Relaxed surfaces of KHf2Se4 (Pnma)

Miller indices refer to the conventional cell with roughly a = 12.4 Å, b = 3.8 Å, c = 14.5 Å. A slab's termination, or an adsorbate's site, needn't be the most stable one. Unless it was free, the lattice is the bulk crystal's, which may come from another functional.

A (112) slab (32 Hf, 16 K and 64 Se atoms), relaxed in r2SCAN+rVV10:
112
Lattice="12.9513 0 0 2.1998 16.2084 0 0 0 28.4763" pbc="T T F"
Se 1.664 9.64 7.862
K 11.924 7.551 7.956
Se 7.822 10.32 8.047
Se 8.624 1.042 8.167
Se 1.644 5.637 8.318
Se 5.031 7.877 8.357
K 4.773 4.613 8.451
Se 9.607 13.668 8.494
Se 10.867 4.267 8.602
Se 2.579 2.073 8.812
Hf 13.347 3.509 9.264
Hf 2.697 7.804 9.478
K 12.604 14.753 9.46
Hf 7.321 8.233 9.552
Hf 9.573 11.341 9.648
Hf 8.998 15.975 9.59
Se 12.314 1.074 9.679
Hf 8.712 3.126 9.662
Hf 1.724 11.349 9.726
K 5.695 12.036 9.953
Hf 1.725 0.009 10.121
Se 7.57 5.652 10.185
Se 2.849 13.762 10.29
Se 6.532 15.279 10.261
Se 6.273 2.293 10.377
Se 9.829 8.77 10.419
Se 12.209 11.429 10.381
Se 13.316 7.632 10.986
Se 3.203 9.881 11.133
K 10.659 5.872 11.416
Se 3.786 6.322 11.544
Se 13.447 4.037 11.718
Se 6.354 9.081 11.706
Se 8.483 12.05 11.79
Se 10.143 15.411 11.76
Se 9.728 2.573 11.898
K 3.626 3.132 11.919
Hf 13.643 9.922 12.194
Hf 12.282 1.643 12.368
Se 1.749 0.585 12.563
Hf 6.353 6.498 12.571
Hf 7.705 14.61 12.684
Hf 7.329 1.545 12.792
Hf 8.756 9.536 12.826
Se 13.378 15.539 12.825
Hf 1.522 6.295 13.009
K 11.525 12.953 13.063
Hf 2.781 14.405 13.097
Se 5.403 13.537 13.428
Se 6.421 4.053 13.511
Se 4.986 0.759 13.641
Se 8.729 7.05 13.659
Se 11.324 9.848 13.676
Se 1.677 12.068 13.656
K 4.533 10.454 13.85
Se 12.118 6.075 14.245
Se 1.933 8.525 14.231
K 9.518 4.146 14.627
Se 12.375 2.532 14.82
Se 2.727 4.752 14.8
Se 5.322 7.55 14.817
Se 9.065 13.841 14.836
Se 8.648 1.063 15.049
Se 7.63 10.547 14.966
Hf 11.27 0.195 15.38
K 2.526 1.647 15.414
Hf 12.529 8.305 15.467
Hf 5.295 5.064 15.65
Hf 6.722 13.055 15.684
Se 2.873 15.269 15.651
Hf 8.546 16.198 15.792
Hf 7.698 8.102 15.905
Se 12.302 14.015 15.913
Hf 1.769 12.956 16.108
Hf 13.359 4.678 16.282
K 10.426 11.468 16.558
Se 4.323 12.027 16.578
Se 5.568 2.55 16.687
Se 6.108 15.397 16.717
Se 7.697 5.519 16.77
Se 13.556 10.563 16.758
Se 10.266 8.278 16.933
K 3.392 8.728 17.06
Se 10.848 4.719 17.343
Se 13.686 6.968 17.49
Se 1.842 3.171 18.095
Se 4.222 5.83 18.058
Se 7.778 12.307 18.1
Se 11.202 0.838 18.187
Se 9.719 15.529 18.215
Se 6.481 8.948 18.291
Hf 12.326 14.591 18.356
K 8.356 2.564 18.524
Hf 4.478 3.258 18.828
Hf 12.327 3.251 18.75
Hf 5.339 11.474 18.815
Se 14.688 13.526 18.797
Hf 6.731 6.367 18.924
Hf 7.253 14.833 18.887
Hf 11.354 6.796 18.998
K 3.647 16.055 19.016
Hf 13.656 11.091 19.212
Se 11.473 12.527 19.664
Se 3.184 10.332 19.874
Se 4.444 0.932 19.982
K 9.279 9.987 20.025
Se 9.02 6.723 20.119
Se 12.407 8.963 20.158
Se 5.427 13.558 20.309
Se 6.23 4.28 20.429
K 2.127 7.049 20.52
Se 12.388 4.96 20.614

A (100) slab (8 Hf, 4 K and 16 Se atoms), relaxed in r2SCAN+rVV10:
28
Lattice="3.7743 0 0 0 14.5111 0 0 0 27.5366" pbc="T T F"
K 2.831 4.687 7.839
Se 0.944 2.092 8.2
Se 0.944 6.976 9.06
Se 2.831 13.401 9.411
Hf 2.831 1.488 9.912
Hf 2.831 8.532 10.119
Se 0.944 10.382 10.346
Se 2.831 4.101 10.981
Hf 0.944 12.982 11.264
Hf 0.944 5.888 11.594
Se 0.944 1.052 11.779
Se 2.831 7.586 12.446
Se 2.831 12.504 13.133
K 0.944 9.9 13.646
K 2.831 2.645 13.891
Se 0.944 5.248 14.403
Se 0.944 0.331 15.091
Se 2.831 8.307 15.758
Hf 2.831 13.143 15.943
Hf 2.831 5.726 16.273
Se 0.944 11.356 16.556
Se 2.831 3.126 17.19
Hf 0.944 1.277 17.417
Hf 0.944 8.744 17.625
Se 0.944 6.145 18.125
Se 2.831 14.232 18.477
Se 2.831 9.347 19.336
K 0.944 11.943 19.698

A (101) slab (16 Hf, 8 K and 32 Se atoms), relaxed in r2SCAN+rVV10 with the first 31 atoms held:
56
Lattice="3.7743 0 0 0 19.0804 0 0 0 35.197" pbc="T T F"
Hf 0.944 14.38 12.43
Se 0.944 5.453 12.596
Se 0.944 11.726 13.377
Se 2.831 2.623 13.889
Hf 2.831 9.98 14.07
Se 2.831 15.184 14.169
Se 0.944 18.403 14.254
Se 0.944 8.232 14.793
K 2.831 5.668 15.19
Hf 0.944 1.665 15.505
Hf 2.831 17.416 15.866
K 0.944 13.412 16.181
Se 2.831 10.849 16.579
Se 2.831 0.677 17.118
Se 0.944 3.896 17.202
Hf 0.944 9.101 17.302
Se 0.944 16.457 17.482
Se 2.831 7.355 17.995
Se 2.831 13.627 18.776
Hf 2.831 4.7 18.941
K 0.944 18.963 19.588
Se 0.944 10.427 19.771
Hf 0.944 15.106 19.956
Se 2.831 2.411 20.207
Se 0.944 5.633 20.587
Hf 2.831 12.019 20.838
Se 2.831 16.698 21.023
K 2.831 8.162 21.206
Hf 0.944 3.344 21.853
Se 0.944 13.498 22.018
Se 0.944 0.69 22.799
Se 0.944 14.806 7.711
Se 2.831 5.715 9.274
Hf 2.831 15.309 9.378
K 0.944 10.966 9.963
Se 0.944 2.423 10.407
Hf 0.944 6.972 10.654
Se 2.831 13.245 10.845
Se 0.944 16.556 10.888
Hf 2.831 3.935 11.338
Se 2.831 8.749 11.412
K 2.831 0.044 11.706
Se 2.831 10.671 23.373
Hf 2.831 18.043 23.457
Se 2.831 4.091 23.615
Se 0.944 7.154 23.577
Se 0.944 16.201 24.073
Hf 0.944 9.353 24.735
K 2.831 13.682 24.757
Hf 2.831 6.268 25.358
K 0.944 2.372 25.693
Se 2.831 18.884 26.083
Se 2.831 8.759 26.499
Hf 0.944 17 26.461
Se 0.944 5.362 26.856
Se 2.831 15.548 27.499

A (001) slab (8 Hf, 4 K and 16 Se atoms), relaxed in r2SCAN+rVV10:
28
Lattice="3.7743 0 0 0 12.3892 0 0 0 29.1382" pbc="T T F"
Se 2.831 0.426 7.802
K 2.831 9.614 8.444
Se 0.944 3.669 8.859
Hf 0.944 0.992 9.486
Se 0.944 7.208 9.578
Hf 2.831 5.325 9.708
Se 0.944 10.922 10.576
Se 2.831 1.534 11.366
Se 2.831 4.997 12.195
Hf 0.944 6.897 12.276
Hf 2.831 11.474 12.392
Se 2.831 8.738 12.84
K 0.944 2.855 13.625
Se 0.944 12.084 14.158
Se 0.944 5.889 14.98
K 0.944 9.05 15.514
Se 2.831 2.543 16.298
Hf 2.831 5.279 16.746
Hf 0.944 0.702 16.862
Se 2.831 11.191 16.943
Se 2.831 7.729 17.772
Se 0.944 4.727 18.562
Hf 2.831 11.519 19.43
Se 0.944 1.014 19.56
Hf 0.944 7.187 19.652
Se 0.944 9.864 20.279
K 2.831 3.42 20.694
Se 2.831 6.62 21.336

A (312) slab (32 Hf, 16 K and 64 Se atoms), relaxed in r2SCAN+rVV10:
112
Lattice="16.357 0 0 -5.2253 15.9497 0 0 0 26.9529" pbc="T T F"
Se 4.722 13.585 7.938
Se 7.57 6.014 8.086
K 14.716 1.062 8.506
Se 0.577 13.551 8.455
K 9.343 8.766 8.721
Se -1.37 4.276 8.939
Se 11.239 5.064 8.973
Se -4.05 15.415 8.959
Se 12.475 8.688 9.293
Hf -1.718 14.272 9.315
Se 11.243 1.015 9.441
K 5.489 2.271 9.526
Hf 13.475 6.374 9.634
Hf 6.334 14.519 9.588
Hf 5.7 6.661 9.699
Se 3.25 10.717 9.792
Hf 2.89 13.285 9.847
Se 2.236 2.994 9.871
Se -0.433 7.466 9.918
K 0.049 10.571 9.928
Se 3.141 6.702 10.019
Se -2.796 12.13 9.961
Hf 0.723 5.134 10.186
Hf 9.022 5.232 10.214
Se 7.649 0.018 10.345
Se 8.85 14.149 10.34
Hf 11.403 13.453 10.581
Se 6.403 8.797 10.772
K 12.725 3.098 11.228
Se 6.554 4.987 11.335
Se -1.115 15.618 11.338
Hf 1.648 0.871 11.388
Se 4.991 13.778 11.549
Se 15.492 1.612 11.579
Se 9.594 7.226 11.634
Hf 3.78 8.96 11.649
Hf 9.815 0.551 11.681
Se 10.707 11.001 11.692
K 7.466 11.522 11.83
Se 9.463 3.167 11.924
Hf 12.014 8.673 11.902
Se 13.125 6.186 12.118
Se 1.602 12.881 12.248
K 3.635 4.438 12.396
Se -2.04 9.754 12.467
Hf -0.931 7.372 12.605
Se 0.402 4.993 12.698
Se 1.378 8.825 12.735
Se -4.377 14.551 12.734
Hf 1.273 15.54 12.752
Se 5.898 2.155 12.91
Hf 7.191 7.151 12.922
K -1.51 12.837 12.928
Hf 9.452 15.54 12.996
Se 12.195 0.382 13.21
Se 4.72 10.804 13.328
Se 4.669 7.255 13.625
Se 2.42 1.726 13.743
Hf -0.062 2.518 13.957
K 10.9 5.222 14.025
Hf 2.199 10.907 14.031
Se 3.491 15.903 14.043
Hf 8.117 2.519 14.201
Se 13.767 3.507 14.219
Se 8.011 9.233 14.218
Hf 10.321 10.687 14.348
Se 8.988 13.065 14.255
Se 11.43 8.304 14.486
K 5.755 13.62 14.556
Se 7.788 5.178 14.705
Se -3.736 11.873 14.835
Se -0.073 14.892 15.029
K 1.924 6.537 15.123
Hf -2.624 9.386 15.051
Hf 4.8 1.558 15.272
Se -1.317 7.058 15.261
Hf 5.61 9.099 15.303
Se -0.204 10.832 15.319
Se 15.48 0.497 15.374
Se 4.399 4.28 15.404
Hf 12.967 1.238 15.565
Se 10.505 2.44 15.615
Se 2.836 13.071 15.618
K -3.335 14.96 15.725
Se 2.987 9.262 16.181
Hf 14.344 4.605 16.372
Se 6.966 2.091 16.608
Se 0.54 3.909 16.613
Hf 0.368 12.827 16.739
Hf 8.667 12.924 16.767
Se 6.249 11.357 16.934
Se 12.186 5.928 16.992
K 9.341 7.488 17.025
Se 9.823 10.592 17.035
Hf 6.5 4.773 17.106
Se 7.154 15.065 17.082
Se 6.14 7.341 17.161
Hf 3.69 11.397 17.254
Hf 12.272 11.685 17.319
Hf 3.056 3.539 17.365
K 3.9 15.788 17.427
Se 3.372 1.094 17.512
Hf 11.108 3.786 17.638
Se 13.271 9.37 17.66
Se 13.44 2.643 17.994
Se -1.849 12.995 17.98
Se 10.76 13.783 18.014
K 0.047 9.292 18.232
K -0.101 1.047 18.447
Se 8.813 4.508 18.498
Se 1.82 12.045 18.867
Se 4.668 4.474 19.015

A (012) slab (32 Hf, 16 K and 64 Se atoms), relaxed in r2SCAN+rVV10:
112
Lattice="12.3892 0 0 0 16.357 0 0 0 29.9702" pbc="T T F"
Se 6.966 0.541 7.816
Se 5.09 9.574 8.087
Se 6.453 13.056 8.148
K 9.417 14.536 8.449
Se 2.692 6.777 9.032
K 2.873 3.473 9.058
Hf 7.134 10.766 9.245
Se 11.411 7.795 9.299
Se 9.773 11.279 9.28
Hf 5.757 15.201 9.435
Hf 5.164 7.443 9.538
Hf 6.733 2.328 9.639
Se 1.284 0.539 9.796
Se 12.176 4.036 9.781
Se 7.715 8.237 9.883
Se 5.9 4.869 9.973
K 9.259 5.489 10.162
K 3.172 10.848 10.456
Se 4.751 1.081 10.56
Hf 0.747 6.389 10.706
Se 3.663 14.092 10.661
Hf 11.385 9.826 10.795
Hf 11.65 1.737 10.889
Se 8.952 2.13 10.892
Hf 1.061 14.764 11.321
Se 7.456 14.845 11.262
Se 10.936 15.563 11.462
Se 6.391 11.312 11.588
Se 0.375 12.244 11.706
Se 4.583 8.083 11.91
Se 1.07 8.728 12.053
K 9.527 12.726 12.147
Hf 6.913 0.873 12.278
Se 2.523 5.067 12.372
Hf 7.07 8.815 12.442
Hf 5.216 5.528 12.69
Se 9.765 9.455 12.701
Hf 5.444 13.684 12.71
K 2.884 1.879 12.824
Se 11.353 5.878 12.763
Se 7.707 6.388 13.108
Se 12.17 2.321 13.273
Se 5.885 3.109 13.484
K 9.197 3.677 13.695
Se 1.572 15.44 13.68
Se 5.01 15.991 13.829
Hf 11.689 8.121 14.055
Se 3.615 12.389 14.065
Hf 11.411 16.192 14.111
Se 8.786 0.494 14.227
Hf 0.746 4.677 14.405
K 3.194 9.238 14.417
Hf 0.893 12.921 14.353
Se 7.401 13.204 14.473
Se 6.472 9.703 14.823
Se 10.828 13.741 14.844
Se 4.634 6.44 15.126
Se 0.277 10.478 15.147
Se 1.206 6.977 15.498
Hf 7.088 7.26 15.617
K 9.388 10.943 15.554
Hf 6.94 15.504 15.565
Se 2.592 3.33 15.743
Hf 5.217 3.99 15.859
Se 9.81 7.793 15.905
Hf 5.495 12.06 15.916
Se 11.205 4.19 16.141
K 3.003 0.147 16.275
Se 7.766 4.741 16.29
Se 12.079 0.715 16.487
Se 5.975 1.503 16.698
Se 1.513 13.793 16.862
K 9.078 1.945 17.146
Se 5.158 14.303 17.207
Hf 11.638 6.497 17.26
Se 3.571 10.726 17.269
Hf 11.41 14.653 17.281
Hf 0.875 11.366 17.528
Se 8.717 15.114 17.599
Hf 0.718 2.951 17.692
K 3.333 7.455 17.824
Se 7.265 11.453 17.917
Se 10.778 12.098 18.061
Se 6.57 7.937 18.264
Se 0.196 8.869 18.382
Se 4.741 4.618 18.508
Hf 7.256 5.417 18.649
Se 1.261 5.336 18.708
Se 2.758 1.694 19.078
Hf 5.456 2.087 19.082
Hf 5.191 10.355 19.175
Se 9.857 6.089 19.31
Hf 6.941 13.792 19.265
Se 10.945 2.743 19.41
K 9.367 9.333 19.515
K 3.065 14.692 19.808
Se 12.095 15.312 19.997
Se 1.52 11.944 20.087
Se 7.478 3.285 20.175
Se 5.982 16.145 20.19
Hf 0.538 1.496 20.332
Hf 11.359 12.738 20.432
Hf 11.952 4.98 20.535
Se 3.578 8.902 20.69
Hf 0.939 9.415 20.726
Se 5.216 12.386 20.671
K 9.068 0.351 20.913
Se 8.887 13.404 20.938
K 3.223 5.645 21.521
Se 0.258 7.125 21.822
Se 11.285 10.608 21.884
Se 0.771 3.284 22.155

A (102) slab (16 Hf, 8 K and 32 Se atoms), relaxed in r2SCAN+rVV10 with the first 28 atoms held:
56
Lattice="3.7743 0 0 0 28.7147 0 0 0 30.4854" pbc="T T F"
Se 2.831 13.886 12.334
Hf 0.944 9.127 12.427
Hf 0.944 23.207 12.354
Se 0.944 27.605 12.756
Hf 0.944 15.671 12.963
Hf 0.944 1.513 13.17
Se 2.831 17.524 13.449
Se 2.831 7.705 13.655
Se 2.831 24.537 13.733
Se 0.944 4.178 14.041
Se 0.944 21.01 14.119
Se 0.944 11.19 14.325
Hf 2.831 27.202 14.604
Hf 2.831 13.044 14.81
Se 2.831 1.11 15.018
Hf 2.831 19.588 15.347
Hf 2.831 5.508 15.42
Se 0.944 14.828 15.439
K 0.944 23.523 16.215
K 2.831 9.522 16.423
Se 0.944 26.826 16.445
Se 0.944 18.174 16.603
Se 0.944 6.93 16.668
Se 2.831 3.761 17.366
Se 2.831 21.232 17.432
K 0.944 1.169 17.611
Se 2.831 12.579 17.59
K 2.831 15.882 17.82
Se 0.944 22.352 7.66
Se 0.944 10.178 7.825
Hf 2.831 23.223 9.169
Hf 2.831 9.127 9.279
K 0.944 12.813 9.851
Se 0.944 7.462 10.237
Se 0.944 24.866 10.239
K 2.831 27.542 10.273
Se 2.831 21.647 11.159
Se 2.831 10.672 11.265
K 0.944 19.145 11.296
Se 2.831 1.932 11.374
K 2.831 5.161 11.519
Hf 0.944 5.29 18.523
Se 2.831 24.602 18.481
Hf 0.944 19.778 18.758
Se 0.944 9.299 18.983
Hf 0.944 26.417 19.249
Hf 0.944 11.759 19.318
Se 2.831 28.138 19.675
Se 2.831 18.462 19.934
Se 2.831 6.317 20.078
Se 0.944 21.801 20.673
Hf 2.831 23.644 20.789
Hf 2.831 8.957 20.994
Se 2.831 11.726 21.177
Se 0.944 25.304 21.703
Se 0.944 8.606 22.64

A (114) slab (40 Hf, 20 K and 80 Se atoms), relaxed in r2SCAN+rVV10 with the first 54 atoms held:
140
Lattice="12.9513 0 0 4.3996 20.4728 0 0 0 29.1221" pbc="T T F"
Se 12.314 1.93 12.033
Hf 13.424 4.358 12.143
Se 1.603 6.767 12.243
Hf 15.888 14.592 12.255
Se 10.923 16.865 12.382
Hf 8.488 4.082 12.53
K 4.69 5.722 12.53
Hf 10.953 14.206 12.533
K 11.716 8.42 12.668
Se 10.963 11.538 12.665
Se 14.287 10.337 12.898
Se 4.877 8.955 13.045
Se 6.161 2.936 13.173
Se 12.289 20.084 13.39
Se 13.573 14.065 13.519
Se 4.164 12.683 13.665
Se 7.488 11.482 13.898
K 6.735 14.6 13.895
Hf 7.498 8.813 14.03
K 13.76 17.298 14.033
Hf 9.962 18.938 14.033
Se 7.528 6.155 14.181
Hf 2.563 8.427 14.308
Se 3.897 16.253 14.32
Hf 5.027 18.662 14.42
Se 1.738 0.617 14.53
Se 9.703 2.796 14.556
Se 7.648 17.677 14.566
Se 15.613 19.856 14.592
Hf 12.324 1.811 14.702
Se 13.454 4.22 14.802
Hf 14.788 12.046 14.814
Se 9.823 14.318 14.941
Hf 7.388 1.535 15.089
K 3.59 3.175 15.089
Hf 9.853 11.66 15.092
K 10.616 5.873 15.227
Se 9.863 8.991 15.224
Se 13.187 7.79 15.457
Se 3.778 6.408 15.604
Se 5.061 0.389 15.732
Se 11.19 17.537 15.949
Se 12.473 11.518 16.078
Se 3.064 10.136 16.224
Se 6.388 8.935 16.457
K 5.635 12.053 16.454
Hf 6.398 6.266 16.589
K 12.661 14.751 16.592
Hf 8.863 16.391 16.592
Se 6.428 3.608 16.74
Hf 1.463 5.88 16.867
Se 15.748 13.706 16.879
Hf 3.927 16.115 16.979
Se 5.037 18.543 17.089
Se 7.193 13.962 7.814
Se 4.019 15.84 8.026
Se 9.624 4.827 8.128
K 9.074 19.835 8.336
Se 9.827 16.534 8.441
K 11.621 2.158 8.741
Se 3.715 5.779 8.9
Se 9.624 11.406 9.051
Hf 9.405 13.972 9.135
Se 1.919 1.052 9.181
Hf 5.104 13.788 9.25
Se 5.521 2.433 9.406
Se 11.934 7.787 9.421
K 5.813 8.418 9.365
Se 13.466 4.527 9.457
Hf 2.891 3.419 9.623
Hf 7.787 3.747 9.555
Se 2.714 9.291 9.719
K 12.824 11.022 9.731
Hf 1.515 7.002 9.75
Se 11.949 19.413 9.764
Se 11.96 14.177 10.019
Hf 11.82 16.847 10.053
Hf 9.781 6.438 10.155
Se 15.623 12.945 10.167
Hf 3.868 16.814 10.31
Se 5.996 11.506 10.464
Se 7.246 5.872 10.779
Se 9.081 2.028 10.925
Se 14.401 16.582 10.956
K 7.875 17.233 11.074
Se 5.457 15.13 11.334
Hf 6.668 0.948 11.411
Hf 8.6 11.303 11.432
Se 8.536 14.057 11.487
K 14.816 19.791 11.456
Se 8.671 8.706 11.551
Hf 3.664 10.945 11.638
Se 5.023 18.832 11.628
Hf 1.742 0.767 11.85
Se 8.752 20.209 11.963
Se 2.879 3.19 12.123
Se 10.875 5.301 12.132
Se 6.476 15.172 16.99
Se 14.471 17.283 16.999
Se 8.599 0.264 17.159
Hf 15.609 19.705 17.272
Se 12.328 1.641 17.494
Hf 13.687 9.528 17.484
Se 8.815 6.416 17.635
Se 8.68 11.767 17.571
K 2.535 0.682 17.666
Hf 8.75 9.169 17.69
Hf 10.683 19.525 17.711
Se 11.894 5.343 17.788
K 9.476 3.24 18.048
Se 2.95 3.89 18.166
Se 8.27 18.445 18.197
Se 10.105 14.601 18.344
Se 11.355 8.967 18.658
Hf 13.483 3.659 18.812
Se 1.728 7.527 18.955
Hf 7.57 14.035 18.967
Hf 5.531 3.625 19.069
Se 5.391 6.295 19.103
Se 5.402 1.06 19.358
K 4.527 9.45 19.391
Se 14.637 11.182 19.403
Hf 15.835 13.471 19.372
Hf 14.46 17.054 19.499
Hf 9.564 16.725 19.567
Se 5.417 12.686 19.702
Se 3.885 15.946 19.666
Se 11.829 18.04 19.716
K 11.538 12.055 19.758
Hf 12.246 6.685 19.872
Se 15.432 19.421 19.941
Hf 7.946 6.501 19.987
Se 7.727 9.067 20.071
Se 13.636 14.693 20.222
K 5.73 18.315 20.381
Se 7.524 3.939 20.681
K 8.277 0.638 20.786
Se 7.727 15.646 20.994
Se 13.332 4.633 21.096
Se 10.158 6.511 21.308
